Relaxed crystal structures

ZnO (P4/nmm), relaxed in r2SCAN+rVV10:
{"group": "P4/nmm", "origin": 2, "cell": {"a": 3.755, "c": 3.133}, "sites": [["Zn", "2a", 0.75, 0.25, 0], ["O", "2c", 0.25, 0.25, 0.2293]]}

Na2PbZnO4 (I-4), relaxed in r2SCAN+rVV10:
{"group": "I-4", "cell": {"a": 5.51, "c": 7.423}, "sites": [["Na", "2a", 0, 0, 0], ["Na", "2c", 0, 0.5, 0.25], ["Zn", "2d", 0, 0.5, 0.75], ["Pb", "2b", 0, 0, 0.5], ["O", "8g", 0.2922, 0.2445, 0.1364]]}

Na2PbZnO4 (P2/m), relaxed in r2SCAN+rVV10:
{"group": "P2/m", "cell": {"a": 5.465, "b": 3.241, "c": 5.672, "beta": 108.24}, "sites": [["Pb", "1a", 0, 0, 0], ["Zn", "1e", 0.5, 0.5, 0], ["Na", "1f", 0, 0.5, 0.5], ["Na", "1g", 0.5, 0, 0.5], ["O", "2m", 0.7383, 0, 0.2098], ["O", "2n", 0.2456, 0.5, 0.2225]]}

Li2PbZnO4 (P2/m), relaxed in r2SCAN+rVV10:
{"group": "P2/m", "cell": {"a": 5.33, "b": 3.166, "c": 5.219, "beta": 108.75}, "sites": [["Pb", "1a", 0, 0, 0], ["Zn", "1e", 0.5, 0.5, 0], ["Li", "1f", 0, 0.5, 0.5], ["Li", "1g", 0.5, 0, 0.5], ["O", "2m", 0.7414, 0, 0.2345], ["O", "2n", 0.2504, 0.5, 0.2502]]}

LiZn2GaO4 (I-4), relaxed in r2SCAN+rVV10:
{"group": "I-4", "cell": {"a": 4.456, "c": 8.939}, "sites": [["Zn", "2a", 0, 0, 0], ["Li", "2c", 0, 0.5, 0.25], ["Zn", "2d", 0, 0.5, 0.75], ["Ga", "2b", 0, 0, 0.5], ["O", "8g", 0.26, 0.2624, 0.1209]]}

Li2PbZnO4 (I-4), relaxed in r2SCAN:
{"group": "I-4", "cell": {"a": 4.579, "c": 9.375}, "sites": [["Li", "2a", 0, 0, 0], ["Li", "2c", 0, 0.5, 0.25], ["Zn", "2d", 0, 0.5, 0.75], ["Pb", "2b", 0, 0, 0.5], ["O", "8g", 0.2408, 0.2381, 0.1294]]}

Li2ZnSnO4 (I-4), relaxed in r2SCAN+rVV10:
{"group": "I-4", "cell": {"a": 4.506, "c": 9.172}, "sites": [["Li", "2a", 0, 0, 0], ["Li", "2c", 0, 0.5, 0.25], ["Zn", "2d", 0, 0.5, 0.75], ["Sn", "2b", 0, 0, 0.5], ["O", "8g", 0.2495, 0.2498, 0.1248]]}

Li2ZnGeO4 (I-4), relaxed in r2SCAN+rVV10:
{"group": "I-4", "cell": {"a": 4.43, "c": 8.681}, "sites": [["Li", "2a", 0, 0, 0], ["Li", "2c", 0, 0.5, 0.25], ["Zn", "2d", 0, 0.5, 0.75], ["Ge", "2b", 0, 0, 0.5], ["O", "8g", 0.2687, 0.2717, 0.1172]]}
